Relaxed crystal structures

Lu3BC3 (Cmcm), relaxed in r2SCAN+rVV10:
{"group": "Cmcm", "cell": {"a": 4.939, "b": 4.967, "c": 15.612}, "sites": [["Lu", "4c", 0, 0.0809, 0.25], ["Lu", "8f", 0, 0.4244, 0.6042], ["B", "4a", 0, 0, 0], ["C", "4c", 0, 0.5872, 0.25], ["C", "8f", 0, 0.0854, 0.089]]}

LuC2 (I4/mmm), relaxed in r2SCAN+rVV10:
{"group": "I4/mmm", "cell": {"a": 3.541, "c": 6.011}, "sites": [["Lu", "2a", 0, 0, 0], ["C", "4e", 0, 0, 0.3919]]}

Lu2PbC (P63/mmc), relaxed in r2SCAN+rVV10:
{"group": "P6_3/mmc", "cell": {"a": 3.529, "c": 15.368}, "sites": [["Lu", "4f", "1/3", "2/3", 0.0831], ["Pb", "2d", "1/3", "2/3", 0.75], ["C", "2a", 0, 0, 0]]}

LuRuC (P42/mmc), relaxed in r2SCAN+rVV10:
{"group": "P4_2/mmc", "cell": {"a": 3.793, "c": 6.398}, "sites": [["Lu", "2e", 0, 0, 0.25], ["Ru", "2b", 0.5, 0.5, 0], ["C", "2c", 0, 0.5, 0]]}

Lu2CBi (P63/mmc), relaxed in r2SCAN+rVV10:
{"group": "P6_3/mmc", "cell": {"a": 3.573, "c": 14.916}, "sites": [["Lu", "4f", "1/3", "2/3", 0.0843], ["Bi", "2d", "1/3", "2/3", 0.75], ["C", "2a", 0, 0, 0]]}

Lu4PbC2Sb (P-6m2), relaxed in r2SCAN+rVV10:
{"group": "P-6m2", "cell": {"a": 3.543, "c": 14.958}, "sites": [["Pb", "1e", "2/3", "1/3", 0], ["Lu", "2h", "1/3", "2/3", 0.1712], ["C", "2g", 0, 0, 0.2565], ["Lu", "2i", "2/3", "1/3", 0.3414], ["Sb", "1d", "1/3", "2/3", 0.5]]}

LuB2C (Pbam), relaxed in r2SCAN+rVV10:
{"group": "Pbam", "cell": {"a": 6.659, "b": 6.766, "c": 3.555}, "sites": [["Lu", "4g", 0.1891, 0.3073, 0], ["B", "4h", 0.096, 0.5928, 0.5], ["B", "4h", 0.3471, 0.5327, 0.5], ["C", "4h", 0.4593, 0.3216, 0.5]]}

Lu4GeC2Sb (P-6m2), relaxed in r2SCAN+rVV10:
{"group": "P-6m2", "cell": {"a": 3.517, "c": 14.418}, "sites": [["Ge", "1e", "2/3", "1/3", 0], ["Lu", "2h", "1/3", "2/3", 0.1532], ["C", "2g", 0, 0, 0.2461], ["Lu", "2i", "2/3", "1/3", 0.3318], ["Sb", "1d", "1/3", "2/3", 0.5]]}

Lu4PbC2Sb (Pmma), relaxed in r2SCAN+rVV10:
{"group": "Pmma", "cell": {"a": 15.024, "b": 3.538, "c": 6.112}, "sites": [["Pb", "2e", 0.25, 0, 0.6713], ["Sb", "2f", 0.25, 0.5, 0.1626], ["Lu", "4i", 0.0855, 0, 0.3335], ["Lu", "4j", 0.0836, 0.5, 0.8328], ["C", "2a", 0, 0, 0], ["C", "2d", 0, 0.5, 0.5]]}

Lu4PbC2Sb (P63/mmc), relaxed in r2SCAN+rVV10:
{"group": "P6_3/mmc", "cell": {"a": 3.543, "c": 29.933}, "sites": [["Sb", "2a", 0, 0, 0], ["Lu", "4f", "1/3", "2/3", 0.079], ["C", "4f", "1/3", "2/3", 0.6217], ["Lu", "4e", 0, 0, 0.164], ["Pb", "2c", "1/3", "2/3", 0.25]]}
